Relaxed structures from a DFT study of randomly placed P atoms on Co sites in Co (P63/mmc); 3.1 per 100 lattice sites, begun with parallel moments

They can include metastable forms, forms that only their symmetry keeps from distorting, and reference structures, such as a clean host or a free molecule. Many lattices were held, and may come from another functional. Learned potentials proposed many of the starting structures, and made any amorphous part.

A periodic cell (186 Co and 6 P atoms, net moment 279.3 μB), relaxed in PBEsol with the lattice free:
192
Lattice="11.0156 2.1197 3.9531 4.8972 0 -11.8631 -2.4482 12.7199 0.0001" pbc="T T T"
Co 4.888 1.408 -10.873
Co 7.345 1.419 -10.871
Co 6.115 3.542 -10.875
Co 4.919 5.649 -10.874
Co 3.673 7.778 -10.878
P 6.102 7.77 -10.88
Co 4.892 9.886 -10.878
Co 3.674 12.01 -10.869
Co 3.671 0.698 -8.892
Co 6.118 0.701 -8.903
Co 4.891 2.823 -8.893
Co 7.345 2.821 -8.898
Co 9.79 2.828 -8.902
Co 12.242 2.827 -8.896
Co 3.678 4.941 -8.898
Co 6.132 4.94 -8.884
Co 11.02 4.949 -8.897
Co 8.576 4.952 -8.894
Co 2.454 7.058 -8.903
Co 4.89 7.069 -8.895
Co 7.342 7.071 -8.89
Co 9.797 7.069 -8.9
Co 3.668 9.19 -8.894
Co 6.119 9.176 -8.898
Co 8.577 9.198 -8.886
Co 11.019 9.189 -8.897
Co 2.439 11.299 -8.898
Co 4.893 11.305 -8.905
Co 7.341 11.31 -8.902
Co 9.788 11.304 -8.894
Co 6.124 13.423 -8.903
Co 8.572 13.424 -8.899
Co 4.897 1.415 -6.924
Co 7.344 1.411 -6.925
Co 9.797 1.412 -6.923
Co 3.676 3.534 -6.924
Co 6.121 3.531 -6.918
Co 8.569 3.539 -6.922
Co 11.017 3.536 -6.921
Co 13.474 3.538 -6.921
Co 2.447 5.649 -6.914
Co 4.893 5.657 -6.926
Co 7.343 5.657 -6.919
Co 9.812 5.657 -6.919
Co 12.243 5.666 -6.919
P 14.7 5.662 -6.924
Co 3.675 7.769 -6.925
Co 6.116 7.77 -6.923
Co 8.56 7.764 -6.929
Co 11.012 7.781 -6.922
Co 13.47 7.76 -6.929
Co 2.446 9.892 -6.919
Co 4.904 9.894 -6.927
Co 7.345 9.895 -6.922
Co 9.796 9.886 -6.911
Co 12.26 9.874 -6.932
Co 1.223 12.014 -6.918
Co 3.671 12.01 -6.922
Co 6.119 12.011 -6.924
Co 8.566 12.01 -6.918
Co 11.012 12.018 -6.926
Co 13.452 12.006 -6.916
Co 9.802 14.149 -6.921
Co 12.239 14.133 -6.922
Co 8.579 4.953 -4.951
Co 2.45 7.075 -4.951
Co 9.78 7.075 -4.95
Co 6.127 9.19 -4.956
P 11.043 9.205 -4.96
Co 3.673 0.703 -4.938
Co 6.121 0.707 -4.942
Co 2.45 2.827 -4.946
Co 4.895 2.827 -4.94
Co 7.345 2.824 -4.944
Co 9.794 2.827 -4.947
Co 12.238 2.829 -4.943
Co 1.222 4.946 -4.949
Co 3.674 4.948 -4.944
Co 6.122 4.947 -4.941
Co 11.018 4.95 -4.944
Co 13.462 4.968 -4.941
Co 4.901 7.065 -4.938
Co 7.341 7.067 -4.937
Co 12.236 7.084 -4.936
Co 1.224 9.181 -4.94
Co 3.673 9.191 -4.947
Co 8.563 9.171 -4.939
Co -0.004 11.301 -4.936
Co 2.443 11.31 -4.94
Co 4.891 11.305 -4.94
Co 7.348 11.301 -4.94
Co 9.8 11.305 -4.94
Co 12.229 11.307 -4.943
Co 6.124 13.421 -4.949
Co 8.578 13.414 -4.942
Co 11.015 13.424 -4.948
Co 2.449 1.422 -2.974
Co 4.897 1.413 -2.964
Co 7.345 1.416 -2.966
Co 1.224 3.531 -2.968
Co 3.673 3.54 -2.958
Co 6.126 3.543 -2.965
Co 8.567 3.536 -2.964
Co 11.009 3.547 -2.967
Co 13.459 3.54 -2.971
Co 7.353 5.648 -2.963
Co 2.451 5.659 -2.971
Co 4.899 5.653 -2.963
Co 9.785 5.651 -2.972
Co 12.241 5.65 -2.974
P 8.566 7.739 -2.965
Co 1.222 7.772 -2.96
Co 3.682 7.764 -2.977
Co 6.117 7.79 -2.961
Co 11.017 7.789 -2.96
Co 0.003 9.894 -2.971
Co 2.452 9.89 -2.97
Co 4.902 9.895 -2.979
Co 7.332 9.883 -2.968
Co 9.805 9.883 -2.964
Co 12.237 9.889 -2.969
Co 1.218 12.01 -2.965
Co 3.671 12.013 -2.966
Co 6.125 12.009 -2.978
Co 8.566 12.01 -2.964
Co 11.006 12.01 -2.955
Co 7.347 14.133 -2.97
Co 9.791 14.133 -2.965
Co 1.234 0.707 -0.988
Co 3.663 0.707 -0.988
Co 0.002 2.814 -0.992
Co 2.449 2.828 -0.989
Co 4.886 2.819 -0.986
Co 7.341 2.825 -0.986
Co 9.792 2.824 -0.988
Co 12.236 2.823 -0.986
Co 1.235 4.945 -1.004
Co 6.122 4.949 -0.987
Co 11.016 4.947 -0.994
Co 3.682 4.962 -0.991
Co 8.563 4.952 -0.978
Co 0.005 7.072 -0.987
Co 2.441 7.085 -0.994
Co 4.889 7.074 -0.988
Co 7.355 7.075 -0.981
Co 9.798 7.067 -0.988
Co -1.237 9.196 -0.998
Co 1.245 9.192 -0.99
Co 3.684 9.183 -0.996
P 6.1 9.201 -0.973
Co 8.577 9.172 -0.993
Co 11.012 9.19 -0.976
P 0.003 11.296 -0.982
Co 2.447 11.301 -0.987
Co 4.889 11.313 -0.988
Co 7.33 11.303 -0.994
Co 9.789 11.299 -0.989
Co 3.677 13.414 -0.99
Co 6.119 13.424 -0.991
Co 8.561 13.414 -0.99
Co 4.894 1.411 0.986
Co 7.342 1.416 0.99
Co 6.115 3.536 0.988
Co 8.563 3.539 0.995
Co 11.017 3.538 0.988
Co 3.648 3.551 0.991
Co 2.442 5.655 0.988
Co 4.898 5.655 0.986
Co 7.342 5.654 0.991
Co 9.799 5.653 0.992
Co 3.66 7.778 0.996
Co 6.108 7.777 0.987
Co 8.577 7.769 1.001
Co 11.012 7.774 0.993
Co 2.459 9.883 0.998
Co 4.9 9.893 0.998
Co 7.342 9.882 0.983
Co 9.789 9.889 0.991
Co 1.214 12.01 0.989
Co 3.662 12.001 0.988
Co 6.114 12.018 0.993
Co 8.558 12.005 0.975
Co 7.344 14.135 0.987
Co 9.792 14.13 0.984
Co 9.793 2.818 2.96
Co 8.576 4.954 2.962
Co 7.33 7.073 2.958
Co 9.796 7.066 2.961
Co 8.575 9.202 2.964
Co 7.345 11.297 2.963
Co 6.133 13.424 2.96
Co 8.569 13.414 2.963

A periodic cell (186 Co and 6 P atoms, net moment 280 μB), relaxed in PBEsol with the lattice free:
192
Lattice="1.2042 -2.1317 11.8729 -11.0146 -6.3655 0.0235 6.1254 -10.6053 -3.9589" pbc="T T T"
Co -4.888 -15.573 -2.955
Co -2.442 -15.556 -2.951
Co -3.667 -13.435 -2.95
Co 1.228 -13.415 -2.954
Co 0.002 -11.309 -2.956
Co 2.442 -11.32 -2.964
Co 4.898 -11.314 -2.971
Co 3.674 -9.184 -2.97
Co -1.21 -13.433 -2.946
Co -3.669 -16.268 -0.971
Co -4.91 -14.142 -0.972
Co -2.464 -14.146 -0.972
Co -0.002 -14.145 -0.972
Co -6.147 -12.012 -0.976
Co -3.68 -12.027 -0.973
Co -1.229 -12.023 -0.968
Co 1.222 -12.003 -0.971
Co 3.666 -12.024 -0.983
P -7.351 -9.908 -0.973
Co -4.907 -9.918 -0.97
Co -2.469 -9.911 -0.972
Co -0.014 -9.893 -0.975
Co 2.436 -9.888 -0.989
Co 4.899 -9.89 -0.995
Co -6.128 -7.781 -0.966
Co -3.691 -7.796 -0.967
Co -1.212 -7.798 -0.971
Co 1.228 -7.775 -0.989
P 3.667 -7.769 -0.995
Co -0.072 -5.662 -1.034
Co 2.424 -5.645 -0.993
Co 1.234 -3.555 -0.998
P -2.567 -5.763 -0.824
Co -4.89 -15.564 1.015
Co -2.447 -15.561 1.012
Co -6.134 -13.444 1.008
Co -3.674 -13.441 1.009
Co -1.225 -13.444 1.008
Co 1.224 -13.439 1.002
Co -7.361 -11.304 1.019
Co -4.9 -11.326 1.013
Co -2.452 -11.323 1.006
Co 0.001 -11.318 1.012
Co 2.446 -11.312 0.992
Co 4.89 -11.316 0.982
Co -8.598 -9.201 1.011
Co -6.14 -9.202 1.011
Co -3.686 -9.205 1.007
Co -1.233 -9.205 1.005
Co 1.211 -9.196 1
Co 3.669 -9.193 0.991
Co -9.801 -7.081 1.001
Co -7.353 -7.07 1.016
Co -4.904 -7.07 1.022
Co -2.461 -7.106 1.046
Co -0.017 -7.056 0.978
Co 2.446 -7.078 0.982
Co -3.698 -4.955 1.048
Co -1.271 -4.957 0.978
Co 1.184 -4.962 0.972
Co -6.128 -4.95 1.017
P -2.448 -2.805 1.001
Co -0.044 -2.829 0.957
Co 2.432 -5.664 2.948
Co 1.205 -3.535 2.941
Co -3.674 -16.267 2.991
Co -1.224 -16.266 2.991
Co -4.902 -14.143 2.988
Co -2.452 -14.147 2.99
Co 0.005 -14.144 2.984
Co 2.442 -14.145 2.983
Co -6.132 -12.034 2.971
Co -3.682 -12.026 2.988
Co -1.238 -12.023 2.977
Co 1.221 -12.029 2.97
Co 3.675 -12.023 2.966
Co 6.119 -12.02 2.963
Co -7.358 -9.907 2.985
Co -4.907 -9.904 2.987
Co -2.459 -9.906 2.988
Co -0.005 -9.905 2.982
Co 2.446 -9.904 2.968
Co 4.888 -9.903 2.955
Co -8.58 -7.786 2.985
Co -6.126 -7.788 2.985
Co -3.683 -7.793 3
Co -1.228 -7.794 2.985
Co 1.213 -7.774 2.958
Co 3.664 -7.786 2.962
Co -7.351 -5.662 2.994
Co -4.912 -5.664 3.001
Co -2.461 -5.673 2.991
Co -0.018 -5.656 2.958
Co -3.684 -3.534 2.99
Co -1.243 -3.539 2.966
Co -0.012 -1.403 2.961
Co 2.451 -11.329 4.949
Co 4.895 -11.313 4.946
Co 1.222 -9.202 4.944
Co 3.661 -9.21 4.945
Co -0.005 -7.076 4.944
Co 2.45 -7.078 4.934
Co -1.231 -4.947 4.941
Co 1.221 -4.949 4.927
Co -0.011 -2.832 4.933
Co -3.669 -17.686 4.97
Co -4.898 -15.56 4.967
Co -2.448 -15.562 4.97
Co 0.015 -15.562 4.97
Co -6.126 -13.441 4.965
Co -3.661 -13.44 4.97
Co -1.224 -13.432 4.964
P 1.228 -13.441 4.96
Co 3.677 -13.438 4.958
Co -7.349 -11.318 4.957
Co -4.903 -11.322 4.964
Co -2.455 -11.314 4.971
Co -0.01 -11.327 4.962
Co -8.576 -9.199 4.961
Co -6.126 -9.2 4.971
Co -3.674 -9.197 4.981
Co -1.224 -9.21 4.963
Co -9.796 -7.079 4.967
Co -7.347 -7.076 4.968
Co -4.895 -7.076 4.972
Co -2.451 -7.08 4.966
Co -6.128 -4.952 4.975
Co -3.673 -4.949 4.97
Co -2.456 -2.834 4.95
Co -3.68 -16.272 6.948
Co -1.231 -16.274 6.946
Co -4.902 -14.15 6.947
Co -2.457 -14.151 6.945
Co 2.428 -14.154 6.934
Co -6.126 -12.028 6.94
Co -1.241 -12.026 6.949
Co 1.215 -12.035 6.936
Co 3.677 -12.031 6.939
Co 6.112 -12.032 6.928
Co -0.01 -9.911 6.941
Co 2.446 -9.908 6.926
Co 4.89 -9.906 6.924
Co -8.569 -7.783 6.947
Co -6.12 -7.784 6.946
Co -1.219 -7.781 6.933
Co 1.236 -7.789 6.884
Co 3.668 -7.794 6.932
Co -4.899 -5.67 6.945
Co 2.452 -5.654 6.907
Co 0.001 -5.639 6.879
Co -1.232 -3.535 6.922
Co 1.213 -3.531 6.917
Co -0.009 -14.149 6.952
Co -3.68 -12.021 6.953
Co -7.35 -9.908 6.952
Co -4.896 -9.906 6.95
Co -2.442 -9.897 6.963
Co -3.657 -7.776 6.966
Co -2.455 -5.666 6.952
P 0.085 -7.007 8.735
Co -4.912 -15.567 8.916
Co -6.15 -13.431 8.911
Co -3.678 -13.444 8.92
Co -1.238 -13.449 8.92
Co -7.344 -11.319 8.916
Co -4.907 -11.319 8.917
Co -2.449 -11.304 8.928
Co -0.015 -11.325 8.916
Co 2.423 -11.326 8.898
Co -8.583 -9.207 8.922
Co -6.127 -9.186 8.917
Co -3.681 -9.198 8.927
Co 1.216 -9.207 8.891
Co 3.667 -9.207 8.903
Co -7.335 -7.061 8.925
Co -4.873 -7.077 8.93
Co 2.433 -7.073 8.887
Co -3.674 -4.971 8.93
Co -1.231 -4.94 8.898
Co 1.234 -4.948 8.886
Co -0.028 -2.826 8.902
Co -1.203 -9.152 8.957
Co -2.382 -7.065 8.979
Co -0.012 -5.719 10.807
Co -7.353 -9.917 10.902
Co -8.571 -7.807 10.898
Co -6.124 -7.789 10.905
Co -3.704 -7.812 10.911
Co -4.905 -5.677 10.917
Co -2.439 -5.651 10.936
Co -1.236 -3.556 10.883
Co 1.199 -3.562 10.865

A periodic cell (186 Co and 6 P atoms, net moment 279.4 μB), relaxed in PBEsol with the lattice free:
192
Lattice="-4.9081 8.4901 7.923 -4.9093 -8.4781 7.9095 9.7909 0.007 7.8999" pbc="T T T"
Co -0.005 -1.416 2.964
Co -1.227 0.719 2.974
Co 1.218 0.714 2.954
Co -2.45 -2.807 4.945
Co -0.006 -2.82 4.942
Co 1.21 -0.7 4.943
Co 3.681 -0.706 4.94
Co -2.477 1.444 4.949
P -0.002 1.42 4.949
Co 2.439 1.428 4.932
Co -1.24 3.541 4.947
Co -1.223 -0.69 4.951
Co -2.455 -5.652 6.924
Co -3.684 -3.533 6.926
Co -1.234 -3.531 6.921
Co 1.216 -3.534 6.921
Co -2.455 -1.404 6.923
Co -0.009 -1.415 6.927
Co 2.44 -1.407 6.918
Co 4.884 -1.415 6.921
Co -3.68 0.711 6.924
Co -1.231 0.724 6.93
Co 1.21 0.718 6.926
Co 3.662 0.711 6.919
Co 6.102 0.718 6.927
Co -0.012 2.832 6.927
Co 2.445 2.839 6.92
Co -2.471 2.85 6.926
Co -3.699 4.975 6.91
Co -1.232 4.962 6.917
Co -2.459 -7.065 8.903
Co -4.913 -7.05 8.907
Co 1.224 -4.951 8.9
Co -3.688 -4.942 8.909
Co -1.229 -4.946 8.897
Co -4.901 -2.801 8.899
Co -2.463 -2.828 8.892
Co -0.004 -2.822 8.9
Co 2.441 -2.821 8.89
Co 4.888 -2.824 8.897
Co -3.682 -0.701 8.894
Co -1.237 -0.696 8.901
Co 1.215 -0.694 8.901
Co 3.666 -0.697 8.903
Co 6.108 -0.699 8.908
Co 8.562 -0.693 8.901
Co -4.914 1.415 8.895
Co -2.459 1.419 8.896
Co -0.008 1.42 8.903
Co 2.438 1.42 8.896
Co 4.894 1.429 8.9
Co 7.339 1.426 8.912
Co -1.234 3.544 8.895
Co 1.214 3.545 8.895
Co 3.658 3.539 8.897
Co -3.686 3.552 8.899
Co -4.911 5.67 8.907
Co -2.463 5.665 8.895
Co -0.012 5.663 8.9
Co -3.68 7.785 8.912
Co -1.235 -7.773 10.871
Co -4.916 -5.653 10.879
Co -0.006 -5.652 10.869
Co 2.457 -5.676 10.877
Co -2.462 -5.627 10.871
Co -6.145 -3.52 10.875
Co -3.682 -3.516 10.88
Co -1.231 -3.524 10.875
Co 1.218 -3.538 10.875
Co 3.664 -3.535 10.874
Co 6.111 -3.535 10.874
P -4.905 -1.389 10.896
Co -2.466 -1.416 10.877
Co -0.023 -1.405 10.874
Co 2.437 -1.419 10.874
Co 4.885 -1.409 10.875
Co 7.337 -1.405 10.874
Co -6.122 0.712 10.885
Co -3.691 0.716 10.884
Co -1.235 0.715 10.878
Co 1.215 0.717 10.872
Co 3.659 0.721 10.87
Co 6.11 0.714 10.877
Co -4.914 2.833 10.88
Co -2.473 2.824 10.876
Co -0.021 2.843 10.874
Co 2.439 2.841 10.865
Co 4.892 2.841 10.862
Co 7.327 2.865 10.874
Co 3.653 4.948 10.865
Co -6.137 4.953 10.885
Co -3.688 4.959 10.881
Co -1.244 4.961 10.876
Co 1.211 4.957 10.878
Co -2.455 7.081 10.885
Co 0.014 7.073 10.891
Co 6.108 -4.953 12.848
Co -4.922 -2.805 12.847
Co 4.881 -2.805 12.85
Co -1.239 -0.698 12.848
Co 6.112 -0.691 12.849
P 2.433 1.436 12.846
Co 3.66 3.543 12.847
Co 6.081 3.586 12.844
Co 4.837 5.74 12.798
Co -0.037 -7.057 12.855
Co 2.419 -7.059 12.851
Co 1.217 -4.952 12.851
Co -3.69 -4.945 12.853
Co -1.235 -4.938 12.854
Co 3.669 -4.935 12.855
Co -7.364 -2.835 12.865
Co -2.462 -2.835 12.863
Co -0.003 -2.809 12.85
Co 2.44 -2.822 12.856
Co -6.165 -0.703 12.86
Co -3.691 -0.701 12.868
Co 1.226 -0.697 12.855
Co 3.649 -0.686 12.854
Co -7.362 1.423 12.873
Co -4.912 1.429 12.869
Co -2.445 1.422 12.856
Co -0.007 1.431 12.864
Co 4.896 1.443 12.852
Co -6.143 3.544 12.863
Co -3.687 3.545 12.861
Co -1.245 3.544 12.857
Co 1.204 3.547 12.857
Co -2.473 5.681 12.861
Co -0.017 5.651 12.862
Co 2.419 5.663 12.867
Co 1.193 7.794 12.866
Co -0.018 -5.643 14.831
Co 2.435 -5.649 14.822
Co 4.888 -5.644 14.829
Co -3.698 -3.518 14.827
Co -1.241 -3.524 14.831
Co 1.209 -3.527 14.812
Co 3.666 -3.524 14.827
Co -7.378 -1.392 14.82
Co -4.918 -1.395 14.835
Co -2.469 -1.399 14.826
Co -0.019 -1.4 14.818
Co 2.445 -1.422 14.838
Co 4.894 -1.399 14.814
Co -8.589 0.718 14.837
Co -6.143 0.715 14.838
Co -3.683 0.716 14.842
Co -1.24 0.715 14.829
Co 1.219 0.72 14.835
Co 3.654 0.718 14.835
Co -4.914 2.837 14.841
Co -2.467 2.83 14.845
Co -0.021 2.835 14.845
Co 2.435 2.833 14.833
Co 4.886 2.844 14.834
Co -1.249 4.959 14.841
Co 1.203 4.954 14.84
Co 3.664 4.965 14.813
Co 4.873 7.095 14.847
Co 3.65 -7.744 14.869
Co 2.409 7.078 14.883
Co 1.214 -4.941 16.795
Co 3.655 -4.939 16.807
P 2.439 -2.851 16.768
Co -2.461 -2.814 16.815
Co -0.013 -2.818 16.777
Co -6.14 -0.701 16.816
Co -3.679 -0.706 16.831
Co -1.235 -0.706 16.79
Co 1.222 -0.697 16.774
Co 3.683 -0.692 16.797
Co -4.913 1.419 16.816
Co -2.449 1.411 16.835
Co -0.013 1.405 16.818
Co 2.437 1.426 16.808
Co -1.238 3.543 16.821
Co 1.215 3.539 16.812
Co 3.649 3.553 16.797
Co 2.428 5.667 16.818
P 0.087 -1.44 18.64
Co 1.218 -3.517 18.775
Co -2.406 -1.4 18.826
Co 2.452 -1.43 18.767
Co -1.206 0.644 18.831
Co -3.702 0.721 18.797
Co 1.217 0.719 18.782
Co -0.016 2.827 18.793
Co 2.435 2.814 18.786
Co 1.15 -0.691 20.725
Co -0.024 1.432 20.775
P -1.366 -0.631 20.954
